Relaxed crystal structures

Tl2TeI6 (P21/c), relaxed in PBE:
{"group": "P2_1/n", "cell": {"a": 8.001, "b": 8.798, "c": 11.365, "beta": 90.77}, "sites": [["Te", "2a", 0, 0, 0], ["Tl", "4e", 0.9735, 0.602, 0.2542], ["I", "4e", 0.094, 0.9864, 0.2544], ["I", "4e", 0.6932, 0.8184, 0.0474], ["I", "4e", 0.1829, 0.7098, 0.957]]}

CsTlI2 (P4/mmm), relaxed in PBE:
{"group": "P4/mmm", "cell": {"a": 4.467, "c": 8.964}, "sites": [["Cs", "1a", 0, 0, 0], ["Tl", "1b", 0, 0, 0.5], ["I", "2h", 0.5, 0.5, 0.267]]}

Cs2TlI3 (P-3m1), relaxed in PBE:
{"group": "P-3m1", "cell": {"a": 5.378, "c": 13.17}, "sites": [["Tl", "1a", 0, 0, 0], ["I", "2d", "1/3", "2/3", 0.1441], ["Cs", "2d", "2/3", "1/3", 0.3216], ["I", "1b", 0, 0, 0.5]]}

Cs2TlI3 (Cmc21), relaxed in PBE:
{"group": "Cmc2_1", "cell": {"a": 19.376, "b": 11.096, "c": 7.682}, "sites": [["Tl", "4a", 0, 0.1641, 0.27], ["Cs", "8b", 0.1636, 0.6711, 0.2541], ["I", "8b", 0.1572, 0.3233, 0.2541], ["I", "4a", 0, 0.8562, 0.2136]]}

Cs5Tl4I9 (I4/mmm), relaxed in PBE:
{"group": "I4/mmm", "cell": {"a": 20.144, "c": 7.452}, "sites": [["Cs", "2a", 0, 0, 0], ["I", "2b", 0, 0, 0.5], ["I", "8i", 0.1911, 0, 0], ["Tl", "8j", 0.3243, 0.5, 0], ["Cs", "8h", 0.1876, 0.1876, 0], ["I", "8h", 0.3254, 0.3254, 0]]}

Cs2Tl7I9 (Fmmm), relaxed in PBE:
{"group": "Fmmm", "cell": {"a": 28.55, "b": 26.795, "c": 7.253}, "sites": [["Tl", "4a", 0, 0, 0], ["I", "4b", 0, 0, 0.5], ["I", "16o", 0.0869, 0.0953, 0], ["Tl", "16o", 0.4143, 0.0921, 0], ["Cs", "8g", 0.1864, 0, 0], ["I", "8g", 0.3236, 0, 0], ["Tl", "8h", 0, 0.1825, 0], ["I", "8h", 0, 0.3176, 0]]}

RbTl2I3 (Fmmm), relaxed in PBE:
{"group": "Fmmm", "cell": {"a": 27.622, "b": 26.867, "c": 7.166}, "sites": [["Rb", "4a", 0, 0, 0], ["I", "4b", 0, 0, 0.5], ["I", "16o", 0.093, 0.0986, 0], ["Tl", "16o", 0.4102, 0.0933, 0], ["Rb", "8g", 0.185, 0, 0], ["I", "8g", 0.3187, 0, 0], ["Tl", "8h", 0, 0.1836, 0], ["I", "8h", 0, 0.3171, 0]]}

Cs2Tl7I9 (C2/m), relaxed in PBE:
{"group": "C2/m", "cell": {"a": 26.516, "b": 7.248, "c": 19.13, "beta": 132.07}, "sites": [["Cs", "4i", 0.2017, 0, 0.3732], ["Tl", "2a", 0, 0, 0], ["Tl", "4i", 0.1688, 0, 0.9688], ["Tl", "4i", 0.3242, 0, 0.8445], ["Tl", "4i", 0.494, 0, 0.8126], ["I", "2b", 0, 0.5, 0], ["I", "4i", 0.0068, 0, 0.1916], ["I", "4i", 0.181, 0, 0.1557], ["I", "4i", 0.3149, 0, 0.6469], ["I", "4i", 0.3299, 0, 0.0287]]}

Cs2Tl7I9 (Fmm2), relaxed in PBE:
{"group": "Fmm2", "cell": {"a": 26.72, "b": 7.243, "c": 27.656}, "sites": [["Cs", "4a", 0, 0, 0], ["Cs", "4a", 0, 0, 0.1881], ["Tl", "4a", 0, 0, 0.8195], ["I", "8d", 0.1059, 0, 0.0935], ["I", "8d", 0.0981, 0, 0.899], ["Tl", "8d", 0.1838, 0, 0.996], ["I", "4a", 0, 0, 0.5012], ["I", "4a", 0, 0, 0.681], ["I", "4a", 0, 0, 0.3244], ["Tl", "8d", 0.095, 0, 0.5913], ["Tl", "8d", 0.094, 0, 0.4098], ["I", "8d", 0.1841, 0, 0.5]]}
